Relaxed structures: F-43m BeTe(111)A on R-3c Al2O3(0001)

4 cells of BeTe(111)A on 3 of Al2O3(0001), with [10-1] along [10-10]; the film is strained by +3.0% and +3.0% in the plane and −1.1% along its normal. The learned potential PET-MAD placed the film on the substrate, for up to three pairs of terminations. DFT then relaxed up to 6 Å on each side of the interface, with the rest of the substrate held and the rest of the film rigid, and the same atoms of each slab alone.

The interface (48 Al, 28 Be, 72 O and 28 Te atoms), relaxed in r2SCAN+rVV10:
176
Lattice="0 8.2256 0 -7.1236 -4.1128 0 0 0 51.2" pbc="T T F"
Al -2.374 -1.37 6.773
Al -4.748 2.742 6.773
Al 0.001 2.742 6.773
O -6.32 -2.845 6.966
O -4.053 -1.332 6.965
O -6.249 0.062 6.965
O -1.5 0.062 6.965
O -3.945 1.268 6.966
O -6.427 2.781 6.965
O -1.678 2.781 6.965
O -3.874 4.175 6.965
O -1.571 5.381 6.966
Al -2.374 1.37 7.848
Al -4.749 5.483 7.848
Al 0 5.483 7.848
Al -4.749 0 8.111
Al 0 0 8.111
Al -2.374 4.112 8.111
O -5.489 -1.463 9.111
O -3.112 0.089 9.112
O -5.646 1.371 9.113
O -0.896 1.371 9.113
O -3.115 2.649 9.111
O -5.486 4.202 9.112
O -0.737 4.202 9.112
O -3.271 5.484 9.113
O -0.74 6.762 9.111
Al -4.749 2.741 9.987
Al 0 2.741 9.987
Al -2.374 6.854 9.987
Al -4.749 -2.742 10.444
Al -2.375 1.371 10.444
Al 0 5.484 10.444
O -6.396 -2.631 11.289
O -3.829 -1.371 11.289
O -6.396 -0.111 11.289
O -1.647 -0.111 11.289
O -4.022 1.482 11.289
O -6.203 2.742 11.289
O -1.454 2.742 11.289
O -4.022 4.001 11.289
O -1.647 5.595 11.289
Al -4.749 0 12.127
Al 0 0 12.127
Al -2.374 4.113 12.127
Al -2.374 -1.371 12.61
Al -4.749 2.742 12.61
Al 0 2.742 12.61
O -5.476 -1.259 13.448
O -3.295 0 13.448
O -5.476 1.26 13.448
O -0.727 1.259 13.448
O -3.102 2.853 13.448
O -5.669 4.113 13.448
O -0.92 4.113 13.448
O -3.102 5.372 13.448
O -0.727 6.966 13.448
Al -4.749 -2.742 14.286
Al -2.374 1.371 14.286
Al 0 5.484 14.286
Al -4.749 0 14.769
Al 0 0 14.769
Al -2.374 4.113 14.769
O -6.203 -2.742 15.607
O -4.022 -1.482 15.607
O -6.396 0.111 15.607
O -1.647 0.111 15.607
O -3.829 1.371 15.607
O -6.396 2.63 15.607
O -1.647 2.631 15.607
O -4.022 4.224 15.607
O -1.454 5.484 15.607
Al -2.374 -1.371 16.445
Al -4.749 2.742 16.445
Al 0 2.742 16.445
Al -4.749 -2.742 16.927
Al -2.374 1.371 16.927
Al 0 5.484 16.927
O -5.669 -1.371 17.765
O -3.102 -0.111 17.765
O -5.476 1.482 17.765
O -0.727 1.482 17.765
O -3.295 2.742 17.765
O -5.476 4.001 17.765
O -0.727 4.001 17.765
O -3.102 5.595 17.765
O -0.92 6.855 17.765
Al -4.744 0.007 18.607
Al -0.014 0.014 18.591
Al -2.372 4.098 18.587
Al -2.359 -1.362 19.091
Al -4.744 2.719 19.103
Al -0.01 2.753 19.099
O -6.363 -2.878 19.88
O -4.035 -1.276 19.895
O -1.423 -0.024 19.926
O -4.025 1.251 19.932
O -1.658 2.857 19.861
O -3.837 4.141 19.88
O -6.195 0.006 19.984
O -1.632 5.424 19.982
O -6.353 2.795 20.092
Al -4.744 5.484 20.674
Al -2.354 1.378 20.903
Al -0.011 5.43 20.956
Al -7.113 -4.089 21.23
Al -4.726 -0.028 21.229
Al -2.356 4.13 21.184
O -0.84 1.386 21.945
O -3.076 2.716 21.935
O -3.121 0.056 21.98
O -0.769 4.17 22.013
O -5.52 -1.5 22.127
O -3.317 5.486 22.104
O -5.457 4.256 22.156
O -0.679 6.849 22.341
O -5.489 1.242 22.385
Al -4.596 2.777 22.686
Al -2.466 -1.293 22.81
Al -0.146 2.721 22.819
Be -4.765 -2.681 22.982
Be -0.238 6.872 23.902
Be -5.288 0.769 24.082
Te -4.084 -1.322 24.909
Te -0.345 0.742 24.903
Te -0.461 4.737 24.954
Te -3.857 2.548 25.06
Be -0.426 0.713 27.324
Be -3.964 -1.379 27.402
Be -4.106 2.74 27.441
Be -0.415 4.787 27.398
Te -2.818 4.78 28.143
Te -6.353 -1.371 28.151
Te -2.817 0.698 28.152
Te -6.434 2.757 28.17
Be -6.385 -1.37 30.601
Be -2.823 0.686 30.601
Be -6.385 2.743 30.601
Be -2.823 4.799 30.601
Te -5.198 0.687 31.379
Te -1.636 2.744 31.379
Te -5.198 4.8 31.379
Te -1.636 6.856 31.379
Be -5.198 0.686 33.826
Be -1.636 2.743 33.826
Be -5.198 4.799 33.826
Be -1.636 6.855 33.826
Te -4.011 -1.369 34.603
Te -0.449 0.687 34.603
Te -4.011 2.744 34.603
Te -0.449 4.8 34.603
Be -4.011 -1.37 37.05
Be -0.449 0.686 37.05
Be -4.011 2.743 37.05
Be -0.449 4.799 37.05
Te -6.385 -1.369 37.828
Te -2.823 0.687 37.828
Te -6.385 2.744 37.828
Te -2.823 4.8 37.828
Be -6.385 -1.37 40.274
Be -2.823 0.686 40.274
Be -6.385 2.743 40.274
Be -2.823 4.799 40.274
Te -5.203 0.689 41.048
Te -1.63 2.751 41.05
Te -5.198 4.801 41.004
Te -1.634 6.853 41.051
Be -5.205 4.783 43.368
Be -5.332 0.689 43.507
Be -1.57 2.861 43.513
Be -1.574 6.741 43.511
Be -2.817 0.688 44.13
Te -4.006 -1.356 44.44
Te -4.007 2.74 44.447
Te -0.455 0.692 44.455
Te -0.447 4.804 44.456

The strained slab of F-43m BeTe(111)A alone (28 Be and 28 Te atoms), relaxed in r2SCAN+rVV10:
56
Lattice="0 8.2256 0 -7.1236 -4.1128 0 0 0 33.6" pbc="T T F"
Be -5.272 0.824 6.995
Te -0.495 0.778 7.044
Te -3.922 2.754 7.043
Be -5.274 4.683 6.993
Te -0.492 4.734 7.042
Be -1.487 6.868 6.992
Te -4.01 -1.358 7.092
Be -0.447 0.693 9.506
Be -4.019 2.758 9.504
Be -0.448 4.818 9.503
Be -4.011 -1.355 9.593
Te -6.392 -1.357 10.319
Te -2.821 0.706 10.32
Te -6.386 2.754 10.326
Te -2.821 4.806 10.319
Be -6.392 -1.359 12.754
Be -2.83 0.698 12.754
Be -6.392 2.754 12.754
Be -2.83 4.811 12.754
Te -5.205 0.699 13.532
Te -1.643 2.755 13.532
Te -5.205 4.811 13.532
Te -1.643 6.868 13.532
Be -5.205 0.698 15.978
Be -1.643 2.754 15.978
Be -5.205 4.811 15.978
Be -1.643 6.867 15.978
Te -4.018 -1.358 16.756
Te -0.456 0.699 16.756
Te -4.018 2.755 16.756
Te -0.456 4.811 16.756
Be -4.018 -1.359 19.202
Be -0.456 0.698 19.202
Be -4.018 2.754 19.202
Be -0.456 4.811 19.202
Te -6.392 -1.358 19.98
Te -2.83 0.699 19.98
Te -6.392 2.755 19.98
Te -2.83 4.811 19.98
Be -6.392 -1.359 22.427
Be -2.83 0.698 22.427
Be -6.392 2.754 22.427
Be -2.83 4.811 22.427
Te -5.21 0.7 23.201
Te -1.637 2.763 23.202
Te -5.205 4.812 23.156
Te -1.641 6.865 23.204
Be -5.212 4.794 25.52
Be -5.339 0.701 25.659
Be -1.577 2.873 25.665
Be -1.581 6.753 25.663
Be -2.825 0.699 26.282
Te -4.013 -1.344 26.593
Te -0.462 0.703 26.607
Te -4.014 2.752 26.6
Te -0.454 4.815 26.608

The interface (48 Al, 28 Be, 72 O and 28 Te atoms), relaxed in r2SCAN+rVV10:
176
Lattice="0 8.2256 0 -7.1236 -4.1128 0 0 0 56" pbc="T T F"
Al -2.374 -1.37 7.562
Al -4.748 2.742 7.562
Al 0.001 2.742 7.562
O -6.32 -2.845 7.755
O -4.053 -1.332 7.754
O -6.249 0.062 7.755
O -1.5 0.062 7.755
O -3.945 1.268 7.755
O -6.427 2.781 7.754
O -1.678 2.781 7.754
O -3.874 4.175 7.755
O -1.571 5.381 7.755
Al -2.374 1.37 8.637
Al -4.749 5.483 8.637
Al 0 5.483 8.637
Al -4.749 0 8.901
Al 0 0 8.901
Al -2.374 4.112 8.901
O -5.489 -1.463 9.901
O -3.112 0.089 9.901
O -5.646 1.371 9.902
O -0.896 1.371 9.902
O -3.115 2.649 9.901
O -5.486 4.202 9.901
O -0.737 4.202 9.901
O -3.271 5.484 9.902
O -0.74 6.762 9.901
Al -4.749 2.741 10.776
Al 0 2.741 10.776
Al -2.374 6.854 10.776
Al -4.749 -2.742 11.233
Al -2.375 1.371 11.233
Al 0 5.484 11.233
O -6.396 -2.631 12.078
O -3.829 -1.371 12.078
O -6.396 -0.111 12.078
O -1.647 -0.111 12.078
O -4.022 1.482 12.078
O -6.203 2.742 12.078
O -1.454 2.742 12.078
O -4.022 4.001 12.078
O -1.647 5.595 12.078
Al -4.749 0 12.916
Al 0 0 12.916
Al -2.374 4.113 12.916
Al -2.374 -1.371 13.399
Al -4.749 2.742 13.399
Al 0 2.742 13.399
O -5.476 -1.259 14.237
O -3.295 0 14.237
O -5.476 1.26 14.237
O -0.727 1.259 14.237
O -3.102 2.853 14.237
O -5.669 4.113 14.237
O -0.92 4.113 14.237
O -3.102 5.372 14.237
O -0.727 6.966 14.237
Al -4.749 -2.742 15.075
Al -2.374 1.371 15.075
Al 0 5.484 15.075
Al -4.749 0 15.558
Al 0 0 15.558
Al -2.374 4.113 15.558
O -6.203 -2.742 16.396
O -4.022 -1.482 16.396
O -6.396 0.111 16.396
O -1.647 0.111 16.396
O -3.829 1.371 16.396
O -6.396 2.63 16.396
O -1.647 2.631 16.396
O -4.022 4.224 16.396
O -1.454 5.484 16.396
Al -2.374 -1.371 17.234
Al -4.749 2.742 17.234
Al 0 2.742 17.234
Al -4.749 -2.742 17.717
Al -2.374 1.371 17.717
Al 0 5.484 17.717
O -5.669 -1.371 18.555
O -3.102 -0.111 18.555
O -5.476 1.482 18.555
O -0.727 1.482 18.555
O -3.295 2.742 18.555
O -5.476 4.001 18.555
O -0.727 4.001 18.555
O -3.102 5.595 18.555
O -0.92 6.855 18.555
Al -4.744 0.006 19.403
Al -7.121 4.106 19.408
Al -2.379 4.114 19.403
Al -7.119 -1.371 19.843
Al -2.373 -1.37 19.849
Al -4.746 2.744 19.875
O -3.995 -1.283 20.748
O -6.229 -0.01 20.738
O -1.482 -0.007 20.747
O -4.004 1.264 20.711
O -6.394 2.847 20.719
O -1.617 2.834 20.737
O -3.837 4.123 20.719
O -1.634 5.405 20.743
O -6.385 -2.822 20.752
Al -7.111 1.387 21.738
Al -2.38 1.376 21.735
Al -4.738 5.47 21.752
Al -4.744 0.015 21.999
Al -7.103 4.105 22.017
Al -2.375 4.114 22.001
O -5.61 1.339 22.839
O -3.073 2.704 22.847
Al -7.117 -1.369 22.915
O -5.43 -1.404 22.887
Al -2.373 -1.363 22.944
O -3.183 0.116 22.892
O -0.87 1.302 22.889
O -5.533 4.196 22.891
O -0.8 4.225 22.88
O -3.242 5.417 22.893
O -0.688 6.818 22.895
Al -4.725 2.739 23.254
Te -4.457 1.686 25.843
Be -2.921 1.192 27.479
Be -5.595 2.14 27.881
Be -5.684 -1.772 28.455
Be -2.033 4.583 28.456
Te -1.004 2.395 28.61
Te -0.831 6.583 28.586
Te -4.471 4.409 28.744
Te -4.518 0.223 28.996
Be -0.854 6.463 31.075
Be -0.891 2.321 31.194
Be -4.451 4.418 31.22
Be -4.432 0.26 31.364
Te -6.811 -3.834 31.991
Te -3.25 -1.777 31.991
Te -6.811 0.279 31.991
Te -3.25 2.336 31.991
Be -6.811 -3.834 34.438
Be -3.249 -1.778 34.438
Be -6.811 0.278 34.438
Be -3.249 2.335 34.438
Te -5.624 -1.777 35.215
Te -2.062 0.279 35.215
Te -5.624 2.336 35.215
Te -2.062 4.392 35.215
Be -5.624 -1.778 37.662
Be -2.062 0.278 37.662
Be -5.624 2.335 37.662
Be -2.062 4.391 37.662
Te -4.437 0.279 38.44
Te -0.875 2.336 38.44
Te -4.437 4.392 38.44
Te -0.875 6.449 38.44
Be -4.437 0.278 40.886
Be -0.875 2.335 40.886
Be -4.437 4.391 40.886
Be -0.875 6.448 40.886
Te -6.811 -3.834 41.664
Te -3.25 -1.777 41.664
Te -6.811 0.279 41.664
Te -3.25 2.336 41.664
Be -6.817 -3.832 44.097
Be -3.244 -1.794 44.112
Be -6.84 0.28 44.113
Be -3.244 2.356 44.112
Te -5.62 -1.759 44.885
Te -2.085 0.283 44.887
Te -5.619 2.323 44.885
Te -2.069 4.396 44.86
Be -5.914 -2.27 47.231
Be -1.495 0.284 47.232
Be -5.917 2.838 47.227
Be -2.066 4.396 47.287
Te -0.888 2.354 48.244
Te -4.425 4.395 48.244
Te -0.888 6.443 48.247

The strained slab of F-43m BeTe(111)A alone (28 Be and 28 Te atoms), relaxed in r2SCAN+rVV10:
56
Lattice="0 8.2256 0 -7.1236 -4.1128 0 0 0 35.84" pbc="T T F"
Te -5.342 2.201 6.496
Be -5.243 2.379 8.645
Be -5.144 -1.686 9.55
Be -1.69 4.545 9.549
Be -1.691 0.306 9.583
Te -4.049 0.407 9.813
Te -0.465 2.429 9.767
Te -4.058 4.432 9.773
Te -0.425 6.54 9.812
Be -4.02 0.35 12.29
Be -0.469 2.422 12.307
Be -4.026 4.488 12.271
Be -0.488 6.536 12.29
Te -6.405 0.367 13.064
Te -2.843 2.424 13.064
Te -6.405 4.48 13.064
Te -2.843 6.537 13.064
Be -6.404 0.366 15.51
Be -2.843 2.423 15.51
Be -6.404 4.479 15.51
Be -2.843 6.536 15.51
Te -5.217 -1.689 16.288
Te -1.656 0.367 16.288
Te -5.217 2.424 16.288
Te -1.656 4.48 16.288
Be -5.217 -1.69 18.735
Be -1.655 0.366 18.735
Be -5.217 2.423 18.735
Be -1.655 4.479 18.735
Te -4.03 0.367 19.512
Te -0.468 2.424 19.512
Te -4.03 4.48 19.512
Te -0.468 6.537 19.512
Be -4.03 0.366 21.959
Be -0.468 2.423 21.959
Be -4.03 4.479 21.959
Be -0.468 6.536 21.959
Te -6.405 0.367 22.737
Te -2.843 2.424 22.737
Te -6.405 4.48 22.737
Te -2.843 6.537 22.737
Be -6.433 0.368 25.186
Be -2.837 2.444 25.185
Be -6.41 4.481 25.17
Be -2.837 6.519 25.185
Te -1.662 4.484 25.933
Te -5.213 -1.671 25.958
Te -1.678 0.371 25.96
Te -5.212 2.411 25.957
Be -5.507 -2.183 28.304
Be -1.088 0.372 28.305
Be -5.511 2.926 28.3
Be -1.659 4.484 28.36
Te -0.481 2.442 29.317
Te -4.018 4.483 29.317
Te -0.481 6.531 29.32
